Relaxed surfaces of MnNiAs (P-62m)

Miller indices refer to the conventional cell with roughly a = 6.2 Å, c = 3.7 Å. A slab's termination, or an adsorbate's site, needn't be the most stable one. Unless it was free, the lattice is the bulk crystal's, which may come from another functional.

A (11-21) slab (30 As, 30 Mn and 30 Ni atoms), relaxed in r2SCAN with the first 30 atoms held:
90
Lattice="9.7103 0 0 0 10.6436 0 0 0 25.0053" pbc="T T F"
Mn 3.277 2.21 10.519
Mn 8.132 3.112 10.519
Mn 8.132 7.532 10.519
Mn 3.277 8.434 10.519
As 5.87 1.765 10.72
As 1.015 3.556 10.72
As 1.015 7.087 10.72
As 5.87 8.878 10.72
Ni 1.987 0 11.903
As 9.276 0 11.91
As 4.421 5.322 11.91
Ni 6.843 5.322 11.903
Mn 4.768 0 12.333
Mn 9.623 5.322 12.333
Ni 7.347 1.317 12.517
Ni 2.492 4.005 12.517
Ni 2.492 6.639 12.517
Ni 7.347 9.327 12.517
Mn 0.379 2.21 12.9
Mn 5.234 3.112 12.9
Mn 5.234 7.532 12.9
Mn 0.379 8.434 12.9
As 2.973 1.765 13.102
As 7.828 3.556 13.102
As 7.828 7.087 13.102
As 2.973 8.878 13.102
As 6.378 0 14.292
Ni 8.8 0 14.285
As 1.523 5.322 14.292
Ni 3.945 5.322 14.285
As 5.006 0 6.876
As 0.151 5.322 6.876
Mn 0.761 0 7.649
Ni 7.206 0 7.59
Ni 2.351 5.322 7.59
Mn 5.616 5.322 7.649
Ni 3.374 1.281 7.952
Ni 8.23 4.04 7.952
Ni 8.23 6.603 7.952
Ni 3.374 9.362 7.952
As 8.665 1.784 8.071
Mn 6.037 2.221 8.097
Mn 1.181 3.101 8.097
As 3.81 3.538 8.071
As 3.81 7.105 8.071
Mn 1.181 7.543 8.097
Mn 6.037 8.423 8.097
As 8.665 8.86 8.071
Ni 5.101 0 9.375
Ni 0.246 5.322 9.375
As 2.41 0 9.584
As 7.265 5.322 9.584
Mn 7.712 0 9.97
Mn 2.856 5.322 9.97
Ni 0.43 1.34 10.067
Ni 5.286 3.982 10.067
Ni 5.286 6.661 10.067
Ni 0.43 9.304 10.067
Mn 1.945 0 14.74
Mn 6.8 5.322 14.74
Ni 4.42 1.277 14.925
Ni 9.275 4.044 14.925
Ni 9.275 6.599 14.925
Ni 4.42 9.366 14.925
Mn 7.211 2.173 15.303
Mn 2.355 3.149 15.303
Mn 2.355 7.494 15.303
Mn 7.211 8.471 15.303
As 0.081 1.764 15.423
As 4.936 3.558 15.423
As 4.936 7.085 15.423
As 0.081 8.88 15.423
Ni 5.992 0 16.751
Ni 1.137 5.322 16.751
As 3.599 0 16.905
As 8.454 5.322 16.905
Ni 1.663 1.282 17.027
Ni 6.518 4.039 17.027
Ni 6.518 6.604 17.027
Ni 1.663 9.361 17.027
Mn 8.766 0 17.181
Mn 3.911 5.322 17.181
Mn 4.445 2.303 17.6
Mn 9.3 3.019 17.6
Mn 9.3 7.624 17.6
Mn 4.445 8.341 17.6
As 6.972 1.866 17.913
As 2.117 3.456 17.913
As 2.117 7.188 17.913
As 6.972 8.778 17.913

A (20-21) slab (30 As, 30 Mn and 30 Ni atoms, net moment 0.5 μB), relaxed in r2SCAN with the first 28 atoms held:
90
Lattice="9.7103 0 0 -3.9153 11.6609 0 0 0 25.1495" pbc="T T F"
As 6.81 2.275 10.763
Mn -1.105 4.2 10.782
As 4.852 8.105 10.763
Mn -3.063 10.031 10.782
Ni 1.474 5.327 11.488
Ni -0.484 11.158 11.488
Mn 6.174 0.155 12.203
As 6.81 5.497 12.205
Mn 4.217 5.986 12.203
As 4.852 11.328 12.205
Mn 1.319 0.978 12.571
Ni 8.287 1.95 12.586
As 0.505 3.4 12.57
Ni 2.927 3.403 12.564
Mn -0.639 6.809 12.571
Ni 6.329 7.78 12.586
As -1.452 9.23 12.57
Ni 0.97 9.233 12.564
As 3.913 1.302 12.937
As 1.955 7.132 12.937
Mn 5.708 3.227 12.956
Mn 3.75 9.058 12.956
Ni -1.424 4.354 13.662
Ni -3.381 10.185 13.662
As 3.913 4.525 14.379
Mn 1.319 5.013 14.376
As 1.955 10.355 14.379
Mn -0.639 10.843 14.376
Ni -0.471 1.415 7.653
As 4.806 1.548 7.722
As 2.873 7.432 7.686
As 4.215 11.154 7.945
Mn 2.325 2.181 8.021
As 6.173 5.35 8.1
Mn 0.449 8.18 8.113
Mn 7.089 2.898 8.226
As 0.117 3.459 8.268
Mn 5.138 8.758 8.273
As -1.942 9.088 8.325
Ni 4.49 3.737 8.414
Ni 2.536 9.629 8.395
Ni -1.295 5.244 8.534
Ni -3.185 11.069 8.481
Mn 1.8 5.304 8.611
Mn -0.26 11.047 8.629
Ni 6.336 0.449 9.269
Ni 4.355 6.293 9.26
Mn 7.061 7.016 9.911
Mn 9.044 1.149 10.044
As -0.037 6.513 10.04
As 1.919 0.67 10.067
Mn 4.253 1.893 10.345
Mn 2.303 7.743 10.345
Ni 3.97 10.293 10.336
Ni 1.365 2.974 10.375
As 3.389 4.354 10.37
Ni 5.873 4.422 10.391
Ni -0.594 8.785 10.418
As 1.425 10.185 10.363
Ni 5.24 0.975 14.834
As 7.339 2.425 14.765
Ni 0.108 2.572 14.787
Mn 6.157 5.761 14.786
Ni 3.287 6.798 14.806
As 5.397 8.258 14.773
Ni -1.834 8.385 14.752
Mn 4.22 11.618 14.792
As 1.024 0.394 15.096
Mn 2.838 2.289 15.109
As -0.941 6.219 15.112
Mn 0.872 8.162 15.254
Ni 5.373 3.348 15.878
Ni 3.443 9.197 15.857
Mn 8.045 4.14 16.549
Mn 6.222 9.99 16.526
Ni 2.785 0.079 16.647
Ni 0.851 5.939 16.603
Ni 6.877 1.308 16.728
Ni 4.866 7.129 16.712
As -0.949 9.403 16.798
As 0.812 3.661 16.899
Mn 3.308 4.888 16.934
Mn 1.406 10.712 16.893
Mn -2.337 7.227 17.044
As 2.549 7.395 17.105
Mn -0.228 1.344 17.159
As 4.587 1.497 17.217
As 5.879 5.162 17.446
As 3.996 10.986 17.421
Ni 2.541 2.4 17.486

A (10-11) slab (24 As, 24 Mn and 24 Ni atoms), relaxed in r2SCAN with the first 28 atoms held:
72
Lattice="7.2171 0 0 1.9493 11.1155 0 0 0 26.2909" pbc="T T F"
Ni 1.989 3.481 10.968
Ni 6.572 9.039 10.968
As 3.315 1.558 11.231
As 7.898 7.116 11.231
Mn 0.8 0.941 11.74
As 6.923 3.249 11.739
Mn 5.383 6.499 11.74
As 4.289 8.807 11.739
As 3.315 4.939 12.249
As 7.898 10.497 12.249
Ni 5.302 1.639 12.517
Ni 2.668 7.197 12.517
Mn 8.017 5.173 13.014
Mn 5.383 10.731 13.014
Ni 5.302 4.162 13.277
Ni 2.668 9.719 13.277
Mn 2.807 2.705 13.546
Mn 7.39 8.263 13.546
Ni 7.257 2.558 14.036
Ni 4.623 8.115 14.036
As 1.366 0.635 14.299
As 5.949 6.192 14.299
Mn 6.068 0.017 14.808
As 4.973 2.325 14.808
Mn 3.434 5.575 14.808
As 2.339 7.883 14.808
As 1.366 4.016 15.317
As 5.949 9.573 15.317
Ni 4.424 0.4 7.645
Mn 6.567 4.604 7.588
Ni 1.79 5.958 7.645
Mn 3.933 10.162 7.588
As 5.228 2.504 7.891
As 2.594 8.061 7.891
Ni 3.812 4.316 8.285
Ni 8.395 9.874 8.285
As 1.559 3.949 8.536
As 6.142 9.507 8.536
Mn 2.763 1.809 8.704
Mn 7.347 7.367 8.704
As 0.622 0.399 9.141
As 5.205 5.956 9.141
Ni 7.097 2.585 9.447
Ni 4.463 8.143 9.447
Mn 5.35 0.542 9.944
Mn 2.716 6.1 9.944
Ni 7.255 5.088 10.208
Ni 4.621 10.646 10.208
Mn 4.776 3.613 10.455
Mn 2.142 9.171 10.455
Ni 3.308 0.735 15.692
Ni 7.892 6.292 15.692
Mn 6.063 4.215 16.056
Mn 3.429 9.773 16.056
Ni 3.364 3.28 16.34
Ni 7.947 8.838 16.34
Mn 0.912 1.872 16.684
Mn 5.495 7.429 16.684
Ni 5.402 1.751 17.068
Ni 2.768 7.309 17.068
As 3.986 5.4 17.446
As 8.569 10.958 17.446
Mn 1.536 4.739 17.809
Mn 6.119 10.297 17.809
As 3.128 1.529 18.065
As 7.711 7.086 18.065
Ni 6.211 5.381 18.164
Ni 3.577 10.939 18.164
As 6.86 3.145 18.539
As 4.226 8.703 18.539
Mn 4.457 3.432 18.807
Mn 1.823 8.99 18.807

A (11-22) slab (24 As, 24 Mn and 24 Ni atoms, net moment 1.1 μB), relaxed in r2SCAN with the first 29 atoms held:
72
Lattice="7.2171 0 0 0 10.6436 0 0 0 27.4794" pbc="T T F"
Ni 5.302 4.005 11.269
Ni 5.302 6.639 11.269
As 2.339 0 11.662
As 5.949 1.765 11.663
As 5.949 8.878 11.663
Mn 2.807 5.322 11.947
Mn 3.434 2.21 12.328
Mn 3.434 8.434 12.328
Ni 0.04 5.322 12.459
Ni 0.718 1.317 12.871
Ni 0.718 9.327 12.871
As 1.366 3.556 13.265
As 4.973 5.322 13.265
As 1.366 7.087 13.265
Mn 5.441 0 13.549
Mn 6.068 3.112 13.931
Mn 6.068 7.532 13.931
Ni 2.674 0 14.061
Ni 3.352 4.005 14.474
Ni 3.352 6.639 14.474
As 0.39 0 14.867
As 4 1.765 14.867
As 4 8.878 14.867
Mn 0.857 5.322 15.151
Mn 1.485 2.21 15.533
Mn 1.485 8.434 15.533
Ni 5.308 5.322 15.663
Ni 5.986 1.317 16.076
Ni 5.986 9.327 16.076
Mn 1.834 0 7.516
Ni 6.452 0 8.101
As 0.574 1.936 8.193
As 0.574 8.708 8.193
As 4.169 0 8.295
Ni 7.038 4.069 8.387
Ni 7.038 6.574 8.387
Mn 4.745 5.322 8.745
Mn 5.34 2.179 9.117
Mn 5.34 8.465 9.117
Ni 1.902 5.322 9.55
Ni 2.59 1.315 9.651
Ni 2.59 9.328 9.651
As 3.321 3.528 9.928
As 3.321 7.115 9.928
As 6.908 5.322 10.205
Mn 0.21 0 10.306
Mn 0.842 3.01 10.648
Mn 0.842 7.634 10.648
Ni 4.617 0 10.782
As 6.647 3.579 16.422
As 3.015 5.322 16.448
As 6.647 7.065 16.422
Mn 3.509 0 16.755
Mn 4.135 3.147 17.146
Mn 4.135 7.496 17.146
Ni 0.713 0 17.219
Ni 1.406 4.019 17.652
Ni 1.406 6.625 17.652
As 1.989 1.7 18.147
As 1.989 8.944 18.147
As 5.806 0 18.199
Mn 6.232 5.322 18.446
Mn 6.78 2.293 18.646
Mn 6.78 8.35 18.646
Ni 3.623 5.322 18.769
Ni 4.164 1.385 18.914
Ni 4.164 9.259 18.914
As 1.207 5.322 19.748
As 4.898 3.505 19.787
As 4.898 7.138 19.787
Mn 2.495 3.247 19.96
Mn 2.495 7.396 19.96
